Relaxed point defects in Cu6Zn3Sn3Se4S8 (Cm)

Each is one defect in a periodic cell, named by the atoms that it adds and removes. Nearby atoms may have rearranged, and its site needn't be the most stable one. Unless it was free, the lattice is the bulk crystal's, which may come from another functional.

Cu in place of one Se atom (Cu25S32Se15Sn12Zn12, charge -2, atomic moments summing to 0.7 μB), relaxed in r2SCAN:
96
Lattice="7.7995 -7.7428 -0.0052 7.7995 7.7428 -0.0052 3.8983 0 16.5707" pbc="T T T"
Cu 7.793 -5.918 0.043
Cu 7.929 -1.787 0.001
Cu 7.942 6.04 0.088
Cu 3.759 -0.1 0.871
Se 7.901 3.891 1.248
Se 7.895 -3.844 1.312
Se 11.767 -0.014 1.31
S 11.647 -3.885 1.411
S 7.696 0.013 1.366
S 11.672 3.809 1.404
S 15.448 0.087 1.502
Zn 5.545 0.06 2.483
Sn 2.079 0.05 2.722
Sn 5.855 -3.848 2.838
Sn 9.68 -0.002 2.765
Sn 5.874 3.871 2.801
Zn 9.78 3.911 2.838
Zn 9.781 -3.9 2.894
Zn 13.645 0.032 2.9
S 9.71 -1.974 4.249
S 5.777 -1.804 4.166
S 5.801 1.842 4.166
S 9.711 1.986 4.226
S 9.702 5.76 4.242
S 9.688 -5.737 4.304
S 13.604 -1.901 4.268
S 13.593 1.924 4.305
Cu 11.653 -1.96 5.442
Cu 3.869 -1.937 5.402
Cu 7.713 -1.911 5.364
Cu 3.887 1.941 5.392
Cu 7.735 1.908 5.373
Cu 7.767 5.793 5.428
Cu 7.746 -5.793 5.48
Cu 11.627 1.954 5.455
Se 11.758 -3.89 6.9
Se 7.684 -3.837 6.887
Se 3.796 0.002 6.862
Se 7.845 -0.009 6.865
Se 11.586 -0.011 6.867
Se 15.665 -0.015 6.878
Se 7.683 3.842 6.865
Se 11.757 3.886 6.902
Sn 9.718 -3.896 8.428
Sn 5.817 -0.043 8.409
Sn 13.623 -0.023 8.399
Sn 9.713 3.849 8.415
Zn 13.639 -3.901 8.48
Zn 9.716 -0.038 8.456
Zn 17.546 -0.018 8.468
Zn 13.635 3.855 8.496
S 9.721 1.845 9.847
S 9.755 -5.886 9.886
S 5.847 -1.997 9.907
S 13.652 -2.003 9.872
S 9.736 -1.905 9.878
S 5.852 1.939 9.878
S 13.663 1.942 9.87
S 9.755 5.84 9.869
Cu 11.692 1.948 11.025
Cu 11.706 -5.788 11.102
Cu 11.688 -2.074 11.069
Cu 7.79 -1.902 11.143
Cu 15.606 -1.865 11.073
Cu 7.792 1.799 11.098
Cu 15.589 1.81 11.11
Cu 11.694 5.646 11.123
Se 7.827 -3.93 12.434
S 11.65 -3.918 12.418
Se 11.802 -0.049 12.402
Se 7.877 3.847 12.421
S 11.57 3.753 12.357
Se 4.069 -0.06 12.501
S 7.747 -0.028 12.486
S 15.595 -0.042 12.452
Zn 9.766 -3.95 13.833
Sn 13.605 -3.789 13.879
Sn 9.748 -0.04 13.896
Zn 13.754 0.048 13.93
Sn 17.56 -0.041 13.924
Zn 9.868 3.855 13.884
Zn 6.006 0.054 14.089
Sn 13.486 4.143 14.086
S 9.783 -5.78 15.342
S 9.932 -2.066 15.285
S 13.752 -1.847 15.348
S 13.682 1.852 15.309
S 9.801 1.95 15.351
S 5.84 2.038 15.38
S 9.895 5.723 15.382
S 6.22 -1.151 16.04
Cu 8.06 -2.37 16.413
Cu 7.863 2.256 16.407
Cu 11.781 1.797 16.535
Cu 15.605 2.033 16.5
Cu 15.705 -2.072 16.554

Cu in place of one Zn atom (Cu25S32Se16Sn12Zn11, charge -1), loosely relaxed in r2SCAN:
96
Lattice="7.7995 -7.7428 -0.0052 7.7995 7.7428 -0.0052 3.8983 0 16.5707" pbc="T T T"
Cu 7.803 -5.917 -0.006
Cu 11.705 -2.051 -0.009
Cu 3.9 -2.024 0.017
Cu 7.809 1.8 0.002
Cu 3.906 2.031 0.013
Se 7.877 -3.862 1.296
Se 4.033 0.003 1.323
Se 11.781 0.004 1.292
Se 7.869 3.869 1.302
S 11.653 -3.869 1.377
S 7.713 0.001 1.388
S 15.541 -0.001 1.364
S 11.654 3.872 1.377
Zn 9.8 -3.876 2.828
Sn 5.837 -3.837 2.838
Sn 1.969 -0.003 2.766
Sn 9.7 -0.002 2.763
Zn 13.699 -0.002 2.828
Sn 5.836 3.831 2.831
Zn 9.797 3.868 2.826
Cu 5.944 -0.001 2.877
S 9.745 -5.766 4.239
S 9.746 -1.983 4.237
S 13.646 -1.883 4.24
S 5.844 -1.849 4.235
S 5.845 1.85 4.233
S 13.645 1.876 4.241
S 9.746 1.978 4.237
S 9.743 5.758 4.238
Cu 7.799 -5.805 5.421
Cu 3.909 -1.935 5.412
Cu 7.782 -1.935 5.407
Cu 11.696 -1.933 5.418
Cu 3.911 1.941 5.41
Cu 7.785 1.94 5.405
Cu 11.696 1.937 5.418
Cu 7.798 5.809 5.423
Se 7.704 -3.867 6.871
Se 11.775 -3.873 6.879
Se 3.799 0.001 6.872
Se 7.881 0.001 6.88
Se 11.601 0.001 6.872
Se 15.679 0.001 6.881
Se 7.704 3.867 6.869
Se 11.774 3.874 6.879
Sn 9.732 -3.874 8.401
Sn 5.835 -0.002 8.393
Sn 13.634 -0.003 8.397
Sn 9.732 3.869 8.4
Zn 13.649 -3.874 8.47
Zn 9.745 -0.002 8.478
Zn 17.552 -0.002 8.475
Zn 13.648 3.87 8.472
S 9.75 -5.852 9.879
S 5.85 -1.976 9.876
S 13.649 -1.98 9.872
S 9.749 -1.894 9.877
S 9.748 1.891 9.877
S 5.852 1.973 9.875
S 13.649 1.975 9.871
S 9.75 5.848 9.877
Cu 11.7 -5.696 11.079
Cu 11.695 -2.04 11.081
Cu 7.796 -1.824 11.082
Cu 15.596 -1.825 11.077
Cu 7.793 1.828 11.085
Cu 15.593 1.831 11.079
Cu 11.696 2.045 11.078
Cu 11.696 5.702 11.081
Se 7.875 -3.868 12.408
Se 3.978 0.002 12.414
Se 11.775 0.003 12.41
Se 7.876 3.872 12.408
S 11.639 -3.869 12.456
S 7.74 0.001 12.464
S 15.539 0.002 12.456
S 11.639 3.872 12.455
Zn 9.805 -3.864 13.939
Sn 13.617 -3.874 13.908
Zn 5.907 0.001 13.949
Sn 9.716 0 13.916
Zn 13.705 -0.001 13.941
Sn 17.516 -0.001 13.905
Zn 9.807 3.862 13.938
Sn 13.616 3.873 13.91
S 9.758 -5.752 15.349
S 13.656 1.886 15.35
S 9.755 5.751 15.348
S 9.754 -1.986 15.358
S 5.862 -1.884 15.361
S 13.658 -1.887 15.351
S 5.861 1.886 15.362
S 9.758 1.986 15.359
Cu 11.706 -1.791 16.562
Cu 15.605 2.059 16.555
Cu 11.701 5.92 16.558

Cu in place of one Sn atom (Cu25S32Se16Sn11Zn12, charge -3), loosely relaxed in r2SCAN:
96
Lattice="7.7995 -7.7428 -0.0052 7.7995 7.7428 -0.0052 3.8983 0 16.5707" pbc="T T T"
Cu 7.812 -5.987 0.042
Cu 11.707 -2.048 0.001
Cu 7.804 -1.824 -0.001
Cu 7.807 1.828 0.009
Cu 11.71 2.047 -0.002
Cu 7.808 5.991 0.033
Cu 3.892 -1.97 0.074
Cu 3.916 1.959 0.068
Se 7.886 -3.882 1.293
Se 11.78 -0.001 1.316
Se 7.887 3.887 1.296
S 11.645 -3.881 1.367
Se 3.836 -0.002 1.4
S 7.745 -0.001 1.384
S 15.645 -0.001 1.434
S 11.643 3.874 1.372
Zn 5.774 -0.009 2.734
Zn 13.825 -0.007 2.75
Sn 5.833 -3.875 2.798
Sn 9.728 -0.006 2.827
Sn 5.832 3.863 2.796
Zn 9.802 -4.02 2.893
Cu 1.859 -0.008 2.859
Zn 9.8 4.009 2.895
S 9.75 -5.875 4.173
S 9.747 -2.033 4.231
S 5.859 -1.888 4.239
S 13.64 -1.89 4.231
S 5.856 1.875 4.235
S 13.639 1.878 4.232
S 9.746 2.02 4.232
S 9.75 5.861 4.178
Cu 7.839 -5.815 5.335
Cu 3.863 -1.925 5.346
Cu 3.861 1.931 5.345
Cu 7.84 5.817 5.338
Cu 7.803 -1.959 5.424
Cu 11.694 -1.958 5.418
Cu 7.8 1.958 5.421
Cu 11.693 1.956 5.418
Se 3.818 -0.002 6.834
Se 15.669 -0.001 6.839
Se 7.704 -3.906 6.872
Se 11.779 -3.902 6.881
Se 7.876 -0.001 6.876
Se 11.605 -0.002 6.86
Se 7.703 3.9 6.873
Se 11.781 3.899 6.883
Sn 9.737 -3.875 8.391
Sn 5.813 -0.007 8.392
Sn 13.659 -0.006 8.381
Zn 17.554 -0.005 8.412
Sn 9.738 3.864 8.389
Zn 13.651 -3.879 8.474
Zn 9.749 -0.003 8.46
Zn 13.65 3.865 8.473
S 9.75 -5.869 9.857
S 5.855 -1.984 9.888
S 13.645 -1.982 9.879
S 9.747 -1.886 9.871
S 9.746 1.879 9.873
S 5.855 1.972 9.889
S 13.645 1.971 9.88
S 9.751 5.859 9.856
Cu 11.691 -5.704 11.078
Cu 11.689 -2.039 11.084
Cu 7.801 -1.822 11.097
Cu 15.601 -1.823 11.072
Cu 7.799 1.825 11.096
Cu 15.598 1.828 11.075
Cu 11.692 2.039 11.081
Cu 11.689 5.708 11.082
Se 7.882 -3.874 12.408
S 11.628 -3.872 12.45
Se 3.988 0.001 12.437
Se 11.769 0 12.422
Se 7.883 3.877 12.407
S 11.628 3.871 12.447
S 7.735 0.001 12.487
S 15.544 0 12.46
Zn 9.805 -3.868 13.948
Sn 13.615 -3.895 13.916
Sn 9.712 -0.003 13.948
Zn 13.708 -0.002 13.944
Sn 17.519 0 13.929
Zn 9.805 3.867 13.946
Sn 13.613 3.893 13.917
Zn 5.912 0.001 14.003
S 13.659 -1.889 15.348
S 13.659 1.886 15.35
S 9.767 -5.748 15.361
S 9.746 -1.994 15.372
S 5.863 -1.887 15.396
S 5.867 1.889 15.398
S 9.757 1.993 15.366
S 9.763 5.749 15.36

Cu in place of one Sn atom (Cu25S32Se16Sn11Zn12, charge -2, atomic moments summing to 0.9 μB), relaxed in r2SCAN:
96
Lattice="7.7995 -7.7428 -0.0052 7.7995 7.7428 -0.0052 3.8983 0 16.5707" pbc="T T T"
Cu 7.806 -5.985 0.026
Cu 11.705 -2.044 0.001
Cu 7.804 -1.82 0.001
Cu 7.805 1.821 0.007
Cu 11.707 2.042 -0.001
Cu 7.807 5.986 0.02
Cu 3.898 -1.966 0.067
Cu 3.909 1.956 0.066
Se 7.888 -3.88 1.292
Se 11.791 -0.001 1.319
Se 7.889 3.881 1.294
S 11.64 -3.878 1.369
Se 3.8 -0.003 1.4
S 7.716 -0.001 1.391
S 15.67 -0.001 1.405
S 11.639 3.873 1.372
Sn 5.836 -3.875 2.79
Zn 5.755 -0.005 2.766
Sn 9.727 -0.006 2.813
Zn 13.844 -0.007 2.75
Sn 5.835 3.865 2.789
Zn 9.799 -3.999 2.891
Cu 1.848 -0.008 2.868
Zn 9.798 3.989 2.892
S 9.762 -5.86 4.172
S 9.75 -2.013 4.232
S 5.854 -1.891 4.241
S 13.653 -1.886 4.225
S 5.853 1.882 4.24
S 13.654 1.876 4.224
S 9.75 2.001 4.232
S 9.762 5.85 4.175
Cu 7.849 -5.811 5.349
Cu 3.866 -1.931 5.36
Cu 7.805 -1.95 5.422
Cu 11.703 -1.946 5.415
Cu 3.864 1.935 5.359
Cu 7.803 1.949 5.422
Cu 11.703 1.945 5.413
Cu 7.848 5.817 5.351
Se 3.818 -0.001 6.842
Se 15.673 0 6.849
Se 7.707 -3.896 6.869
Se 11.786 -3.89 6.881
Se 7.874 -0.001 6.881
Se 11.607 -0.001 6.865
Se 7.707 3.894 6.869
Se 11.788 3.886 6.881
Sn 9.74 -3.874 8.392
Sn 5.824 -0.007 8.399
Sn 13.649 -0.005 8.387
Zn 17.558 -0.004 8.424
Sn 9.739 3.867 8.391
Zn 13.653 -3.875 8.476
Zn 9.748 -0.004 8.467
Zn 13.654 3.863 8.476
S 9.751 -5.862 9.86
S 5.854 -1.984 9.884
S 13.646 -1.977 9.877
S 9.747 -1.892 9.871
S 9.747 1.886 9.871
S 5.853 1.972 9.883
S 13.647 1.966 9.878
S 9.753 5.855 9.859
Cu 11.693 -5.7 11.08
Cu 11.69 -2.039 11.084
Cu 7.8 -1.825 11.094
Cu 15.601 -1.822 11.072
Cu 7.797 1.825 11.092
Cu 15.599 1.824 11.074
Cu 11.693 2.039 11.08
Cu 11.692 5.7 11.082
Se 7.876 -3.876 12.41
Se 3.981 0 12.425
Se 11.766 0.001 12.423
Se 7.875 3.876 12.409
S 11.631 -3.869 12.458
S 7.735 0 12.478
S 15.544 0 12.462
S 11.631 3.867 12.458
Sn 13.611 -3.886 13.918
Sn 9.708 -0.002 13.94
Zn 13.706 -0.002 13.943
Sn 17.519 -0.002 13.925
Zn 9.8 3.864 13.95
Sn 13.611 3.882 13.919
Zn 9.8 -3.868 13.951
Zn 5.904 -0.001 13.98
S 9.761 -5.751 15.36
S 9.741 -1.988 15.38
S 5.858 -1.893 15.379
S 13.657 -1.886 15.353
S 5.86 1.891 15.378
S 13.656 1.883 15.355
S 9.746 1.985 15.378
S 9.76 5.749 15.36

Zn in place of one S atom (Cu24S31Se16Sn12Zn13, charge +2), loosely relaxed in r2SCAN:
96
Lattice="7.7995 -7.7428 -0.0052 7.7995 7.7428 -0.0052 3.8983 0 16.5707" pbc="T T T"
Cu 7.484 1.79 0.244
Cu 12.027 2.016 0.241
Se 7.892 -3.899 1.299
Se 11.747 -0.066 1.28
Se 3.983 -0.006 1.304
Se 7.9 3.888 1.274
S 11.648 -3.897 1.374
S 7.741 -0.082 1.394
S 15.535 -0.011 1.367
S 11.65 3.903 1.374
Sn 5.86 -3.869 2.834
Zn 9.805 -3.883 2.844
Sn 1.931 0.001 2.809
Zn 13.719 -0.003 2.838
Sn 5.832 3.862 2.815
Zn 9.801 3.871 2.85
Zn 5.856 -0.011 2.874
Sn 9.721 -0.007 2.873
S 13.638 -1.886 4.247
S 9.746 -5.76 4.262
S 9.749 -2.004 4.273
S 5.853 -1.889 4.281
S 5.855 1.88 4.269
S 13.635 1.87 4.257
S 9.749 2.003 4.274
S 9.742 5.755 4.251
Cu 7.792 -5.815 5.433
Cu 3.893 -1.941 5.437
Cu 11.706 -1.947 5.449
Cu 3.899 1.929 5.439
Cu 7.786 5.804 5.429
Cu 7.805 -1.942 5.46
Cu 7.802 1.936 5.454
Cu 11.7 1.932 5.456
Se 7.705 -3.883 6.882
Se 11.777 -3.881 6.89
Se 3.803 -0.008 6.88
Se 7.882 -0.002 6.898
Se 11.6 -0.01 6.879
Se 15.678 -0.009 6.879
Se 7.699 3.877 6.877
Se 11.771 3.874 6.89
Sn 9.73 -3.889 8.416
Sn 5.833 -0.004 8.419
Sn 13.639 0.007 8.407
Sn 9.729 3.857 8.413
Zn 13.65 -3.877 8.483
Zn 9.752 -0.01 8.49
Zn 17.548 -0.009 8.479
Zn 13.648 3.863 8.481
S 9.747 -5.863 9.881
S 5.851 -1.989 9.885
S 13.651 -1.976 9.873
S 9.75 -1.909 9.897
S 9.76 1.883 9.885
S 5.851 1.973 9.888
S 13.655 1.977 9.879
S 9.748 5.837 9.894
Cu 11.691 -5.705 11.073
Cu 11.701 -2.039 11.075
Cu 7.798 -1.827 11.08
Cu 15.592 -1.83 11.07
Cu 7.803 1.832 11.077
Cu 15.599 1.876 11.085
Cu 11.704 2.087 11.081
Cu 11.695 5.709 11.074
S 11.64 -3.871 12.441
Se 7.827 -3.848 12.414
Se 3.973 0.003 12.398
S 7.754 0.004 12.443
Se 11.779 0.027 12.396
S 15.544 0.022 12.438
Se 7.869 3.873 12.399
S 11.676 3.895 12.453
Zn 13.714 -0.283 13.798
Sn 13.617 -3.958 13.886
Zn 9.776 -3.849 13.87
Zn 5.914 -0.031 13.907
Sn 9.715 -0.028 13.899
Sn 17.529 -0.034 13.886
Zn 9.834 3.894 13.871
Sn 13.61 3.754 14.013
S 9.763 -5.751 15.304
S 9.749 -2.003 15.349
S 5.862 -1.879 15.322
S 9.747 1.998 15.311
S 13.65 -1.955 15.358
S 5.852 1.83 15.359
S 9.762 5.74 15.352
Zn 13.666 1.586 15.781
Cu 11.684 -5.937 16.547
Cu 15.613 -2.126 16.525
Cu 7.776 -2.037 16.532
Cu 11.684 -1.882 16.542
Cu 7.808 2.045 16.549
Cu 11.733 5.946 16.516

Zn in place of one S atom (Cu24S31Se16Sn12Zn13, charge -2), loosely relaxed in r2SCAN:
96
Lattice="7.7995 -7.7428 -0.0052 7.7995 7.7428 -0.0052 3.8983 0 16.5707" pbc="T T T"
Cu 7.333 1.558 0.242
Cu 12.08 1.953 0.249
Se 8.485 3.553 0.766
Se 7.931 -3.957 1.299
Se 11.785 -0.1 1.338
Se 3.981 -0.018 1.313
S 11.753 3.891 1.321
S 11.539 -3.91 1.361
S 15.51 -0.125 1.359
S 7.658 -0.222 1.486
Sn 6.021 3.99 2.573
Zn 9.864 3.791 2.736
Sn 5.905 -3.833 2.809
Sn 1.906 -0.031 2.779
Sn 9.709 -0.027 2.829
Zn 9.823 -3.903 2.857
Zn 13.711 -0.045 2.922
Zn 5.812 0.034 2.969
S 5.819 1.94 4.235
S 13.64 1.906 4.239
S 9.742 1.987 4.245
S 9.707 5.681 4.176
S 9.717 -5.801 4.257
S 9.71 -2.007 4.278
S 5.814 -1.892 4.321
S 13.583 -1.83 4.351
Cu 7.781 -5.809 5.446
Cu 3.822 -1.948 5.427
Cu 3.887 1.95 5.405
Cu 11.692 1.948 5.428
Cu 7.765 1.97 5.39
Cu 7.782 5.803 5.404
Cu 7.778 -1.911 5.476
Cu 11.641 -1.929 5.467
Se 7.701 -3.866 6.889
Se 11.758 -3.877 6.889
Se 3.777 0.007 6.866
Se 7.879 0.044 6.892
Se 11.594 0.027 6.891
Se 15.673 -0.002 6.885
Se 7.697 3.884 6.872
Se 11.756 3.879 6.896
Sn 9.734 -3.844 8.434
Sn 5.819 0.018 8.384
Sn 13.629 0.028 8.406
Sn 9.712 3.905 8.425
Zn 13.64 -3.844 8.472
Zn 9.748 0.044 8.488
Zn 17.536 0.027 8.478
Zn 13.641 3.878 8.481
S 9.732 -5.834 9.885
S 5.846 -1.954 9.854
S 13.649 -1.952 9.872
S 9.79 -1.846 9.873
S 9.765 1.928 9.885
S 5.842 1.997 9.864
S 13.659 1.995 9.888
S 9.709 5.888 9.884
Cu 7.802 -1.792 11.023
Cu 7.794 1.9 11.048
Cu 11.69 5.741 11.036
Cu 11.692 -5.655 11.062
Cu 11.722 -1.972 11.125
Cu 15.564 -1.772 11.128
Cu 15.59 1.856 11.132
Cu 11.706 2.089 11.102
Se 7.881 -3.793 12.355
S 11.659 -3.84 12.446
Se 3.937 0.038 12.358
S 7.768 0.047 12.376
Se 7.868 3.9 12.422
S 11.654 3.949 12.419
S 15.48 0.04 12.523
Se 11.839 0.063 12.456
Zn 9.774 -3.851 13.847
Sn 9.721 -0.027 13.849
Zn 5.917 0.062 13.817
Sn 13.612 -3.879 13.935
Sn 17.505 -0.05 13.883
Zn 9.864 3.896 13.874
Sn 13.647 3.839 14.016
Zn 13.703 0.133 14.185
S 5.917 -1.689 15.244
S 9.785 -5.762 15.288
S 9.765 -2.001 15.321
S 13.646 -1.909 15.343
S 5.819 1.844 15.321
S 9.677 1.969 15.293
S 9.773 5.724 15.38
Zn 13.593 1.883 15.84
Cu 15.593 -2.134 16.526
Cu 7.798 -2.024 16.49
Cu 11.696 -1.938 16.525
Cu 7.758 2.038 16.549
Cu 11.791 5.823 16.47
Cu 11.68 -6.016 16.563

Zn in place of one S atom (Cu24S31Se16Sn12Zn13, charge +1, atomic moments summing to 0.8 μB), loosely relaxed in r2SCAN:
96
Lattice="7.7995 -7.7428 -0.0052 7.7995 7.7428 -0.0052 3.8983 0 16.5707" pbc="T T T"
Cu 12.021 1.995 0.241
Cu 7.468 1.77 0.253
Se 7.888 -3.904 1.298
Se 11.758 -0.084 1.301
Se 3.99 -0.008 1.312
Se 7.907 3.88 1.259
S 11.65 -3.903 1.373
S 7.735 -0.097 1.411
S 15.531 -0.012 1.375
S 11.647 3.894 1.359
Sn 5.854 -3.88 2.822
Zn 9.805 -3.887 2.837
Sn 1.931 -0.002 2.807
Zn 13.716 -0.009 2.85
Sn 5.838 3.854 2.807
Zn 9.805 3.864 2.837
Zn 5.86 -0.021 2.886
Sn 9.727 -0.012 2.865
S 13.647 -1.9 4.247
S 9.743 5.748 4.242
S 9.747 -5.762 4.257
S 9.749 -2.009 4.268
S 5.846 -1.907 4.279
S 5.859 1.879 4.268
S 13.635 1.872 4.257
S 9.75 1.997 4.263
Cu 7.795 -5.813 5.432
Cu 3.888 -1.945 5.441
Cu 11.708 -1.948 5.442
Cu 3.901 1.931 5.436
Cu 7.794 5.802 5.432
Cu 7.801 -1.944 5.453
Cu 7.806 1.936 5.45
Cu 11.697 1.933 5.451
Se 7.705 -3.881 6.883
Se 11.775 -3.881 6.892
Se 3.802 -0.006 6.878
Se 7.882 -0.004 6.893
Se 11.603 -0.011 6.876
Se 15.677 -0.006 6.878
Se 7.704 3.874 6.881
Se 11.774 3.871 6.892
Sn 9.731 -3.881 8.422
Sn 5.834 -0.002 8.413
Sn 13.639 0.01 8.411
Sn 9.732 3.865 8.42
Zn 13.649 -3.872 8.482
Zn 9.753 -0.006 8.488
Zn 17.546 -0.003 8.478
Zn 13.65 3.867 8.483
S 9.743 -5.858 9.88
S 5.851 -1.98 9.88
S 13.648 -1.974 9.874
S 9.75 -1.899 9.891
S 9.764 1.887 9.882
S 5.852 1.975 9.881
S 13.656 1.98 9.88
S 9.749 5.847 9.888
Cu 11.693 -5.694 11.068
Cu 11.7 -2.028 11.085
Cu 7.792 -1.833 11.083
Cu 15.591 -1.823 11.075
Cu 7.803 1.839 11.071
Cu 15.598 1.878 11.099
Cu 11.706 2.092 11.089
Cu 11.7 5.712 11.076
S 11.638 -3.869 12.443
Se 7.815 -3.844 12.432
Se 3.967 0.014 12.392
S 7.761 0.009 12.435
Se 11.8 0.03 12.41
S 15.531 0.017 12.447
Se 7.872 3.873 12.4
S 11.678 3.907 12.461
Sn 13.61 -3.966 13.881
Zn 9.769 -3.848 13.868
Zn 13.721 -0.224 13.887
Zn 5.917 -0.02 13.89
Sn 9.724 -0.034 13.886
Sn 17.521 -0.032 13.878
Zn 9.841 3.895 13.871
Sn 13.603 3.783 14.068
S 9.76 -5.752 15.304
S 9.753 -2 15.348
S 5.864 -1.814 15.333
S 9.746 1.99 15.306
S 9.756 5.744 15.349
S 13.647 -1.998 15.353
S 5.852 1.824 15.354
Zn 13.646 1.54 15.716
Cu 11.686 -5.943 16.543
Cu 15.607 -2.129 16.518
Cu 7.785 -2.035 16.53
Cu 11.691 -1.878 16.537
Cu 7.806 2.037 16.544
Cu 11.722 5.956 16.51

Zn in place of one Se atom (Cu24S32Se15Sn12Zn13, charge -2), loosely relaxed in r2SCAN:
96
Lattice="7.7995 -7.7428 -0.0052 7.7995 7.7428 -0.0052 3.8983 0 16.5707" pbc="T T T"
Cu 7.791 -5.904 0.037
Cu 7.971 6.048 0.083
Zn 3.965 -0.056 0.877
Se 7.917 3.9 1.247
Se 7.902 -3.84 1.309
S 7.817 0.014 1.343
Se 11.784 -0.018 1.292
S 11.655 -3.896 1.408
S 11.679 3.814 1.404
S 15.393 0.085 1.473
Zn 5.748 0.002 2.476
Sn 2 0.064 2.707
Sn 5.864 -3.862 2.838
Sn 9.744 -0.003 2.787
Sn 5.885 3.854 2.794
Zn 9.783 -3.914 2.897
Zn 13.631 0.018 2.9
Zn 9.786 3.925 2.853
S 5.81 1.813 4.145
S 5.795 -1.81 4.164
S 9.72 1.99 4.231
S 9.671 -5.722 4.323
S 9.722 -1.983 4.252
S 13.604 -1.916 4.264
S 13.593 1.913 4.308
S 9.693 5.76 4.257
Cu 11.662 -1.972 5.447
Cu 3.873 -1.937 5.395
Cu 7.726 -1.919 5.374
Cu 3.892 1.933 5.376
Cu 7.735 1.909 5.366
Cu 7.76 5.784 5.427
Cu 7.735 -5.793 5.491
Cu 11.634 1.956 5.463
Se 11.766 -3.904 6.897
Se 7.682 -3.835 6.896
Se 3.803 0.002 6.852
Se 7.85 -0.008 6.858
Se 11.593 -0.017 6.861
Se 15.668 -0.021 6.872
Se 7.682 3.834 6.867
Se 11.772 3.891 6.901
Sn 9.722 -3.9 8.424
Sn 5.821 -0.04 8.4
Zn 9.721 -0.04 8.443
Sn 13.635 -0.021 8.397
Sn 9.716 3.853 8.409
Zn 13.643 -3.902 8.481
Zn 17.551 -0.015 8.457
Zn 13.642 3.864 8.507
S 9.727 1.843 9.834
S 9.756 -5.888 9.885
S 5.857 -1.987 9.905
S 13.659 -2.002 9.868
S 9.742 -1.905 9.869
S 5.86 1.939 9.875
S 13.673 1.945 9.867
S 9.761 5.845 9.861
Cu 11.697 1.952 11.006
Cu 11.711 -5.795 11.091
Cu 11.692 -2.073 11.058
Cu 7.8 -1.893 11.135
Cu 15.613 -1.861 11.065
Cu 7.802 1.799 11.086
Cu 15.593 1.826 11.117
Cu 11.701 5.662 11.109
S 11.581 3.761 12.333
Se 7.813 -3.911 12.437
S 11.657 -3.921 12.4
Se 11.823 -0.043 12.384
S 15.608 -0.039 12.442
Se 7.887 3.848 12.406
Se 4.088 -0.058 12.502
S 7.762 -0.022 12.481
Zn 9.768 -3.948 13.806
Sn 13.618 -3.791 13.851
Sn 9.769 -0.03 13.879
Zn 13.771 0.05 13.92
Sn 17.573 -0.032 13.916
Zn 9.883 3.884 13.86
Zn 6.031 0.057 14.088
Sn 13.469 4.145 14.085
S 9.788 -5.766 15.326
S 9.968 -2.068 15.253
S 13.774 -1.854 15.33
S 13.692 1.855 15.295
S 9.835 1.979 15.314
S 5.844 2.04 15.375
S 9.914 5.731 15.373
S 6.27 -1.162 16.034
Cu 7.879 2.319 16.333
Cu 8.115 -2.382 16.411
Cu 15.723 -2.088 16.543
Cu 11.788 1.824 16.532
Cu 15.611 2.047 16.488
Cu 11.849 -1.799 16.556

Zn in place of one Se atom (Cu24S32Se15Sn12Zn13, charge +1, atomic moments summing to 0.8 μB), loosely relaxed in r2SCAN:
96
Lattice="7.7995 -7.7428 -0.0052 7.7995 7.7428 -0.0052 3.8983 0 16.5707" pbc="T T T"
Se 7.894 -3.868 1.287
Se 4.011 0.003 1.278
Se 11.777 0.001 1.288
Se 7.894 3.872 1.283
S 11.665 3.865 1.349
S 11.662 -3.865 1.354
S 7.76 0.001 1.38
S 15.544 0.002 1.353
Sn 1.957 0 2.744
Sn 5.844 -3.863 2.791
Zn 9.819 -3.825 2.806
Zn 5.916 -0.001 2.837
Sn 9.744 -0.001 2.815
Zn 13.698 0 2.808
Zn 9.821 3.824 2.798
Sn 5.844 3.859 2.789
S 9.834 -5.75 4.199
S 13.634 -1.874 4.247
S 9.835 5.749 4.196
S 9.771 -1.989 4.269
S 5.871 -1.886 4.262
S 5.873 1.885 4.263
S 13.638 1.871 4.252
S 9.774 1.991 4.266
Cu 7.857 -5.655 5.211
Cu 7.856 5.644 5.204
Cu 7.817 -1.973 5.452
Cu 3.939 -1.94 5.458
Cu 11.705 -1.892 5.476
Cu 3.939 1.946 5.456
Cu 11.705 1.896 5.476
Cu 7.822 1.978 5.452
Zn 15.967 -0.006 6.52
Se 7.697 -3.966 6.893
Se 11.789 -3.867 6.887
Se 3.796 0.003 6.879
Se 7.93 0.002 6.87
Se 11.706 0.001 6.93
Se 11.79 3.871 6.886
Se 7.694 3.966 6.894
Sn 9.76 -3.871 8.402
Sn 5.888 -0.001 8.408
Sn 13.881 -0.001 8.401
Sn 9.76 3.868 8.4
Zn 13.626 -3.826 8.531
Zn 9.833 -0.002 8.474
Zn 13.629 3.822 8.53
Zn 2.135 0 8.621
S 9.718 -5.847 9.893
S 5.847 -1.98 9.864
S 13.6 -1.979 9.92
S 9.73 -1.901 9.863
S 9.727 1.898 9.862
S 5.85 1.977 9.865
S 13.599 1.976 9.92
S 9.716 5.845 9.889
Cu 11.699 -5.707 11.075
Cu 11.644 -2.046 11.107
Cu 7.786 -1.827 11.086
Cu 15.548 -1.843 11.093
Cu 7.785 1.83 11.089
Cu 15.546 1.838 11.091
Cu 11.641 2.049 11.107
Cu 11.692 5.711 11.073
Se 7.883 -3.861 12.412
Se 3.98 0.001 12.409
Se 11.769 0.001 12.403
S 15.538 -0.002 12.449
Se 7.882 3.862 12.415
S 11.636 -3.884 12.457
S 7.742 0 12.453
S 11.635 3.888 12.454
Zn 9.806 -3.875 13.939
Sn 13.62 -3.874 13.896
Zn 5.914 0 13.936
Sn 9.712 -0.002 13.908
Zn 13.708 -0.002 13.928
Sn 17.512 -0.002 13.892
Zn 9.808 3.871 13.939
Sn 13.618 3.873 13.893
S 9.758 -5.761 15.347
S 13.658 -1.887 15.342
S 13.657 1.886 15.339
S 9.769 1.987 15.349
S 9.759 5.758 15.348
S 9.767 -1.99 15.351
S 5.862 -1.885 15.35
S 5.861 1.884 15.351
Cu 11.704 -5.922 16.542
Cu 7.808 -2.056 16.542
Cu 15.604 -2.049 16.537
Cu 11.712 -1.807 16.55
Cu 15.602 2.048 16.536
Cu 7.811 2.062 16.54
Cu 11.707 5.928 16.539
Cu 11.712 1.809 16.55
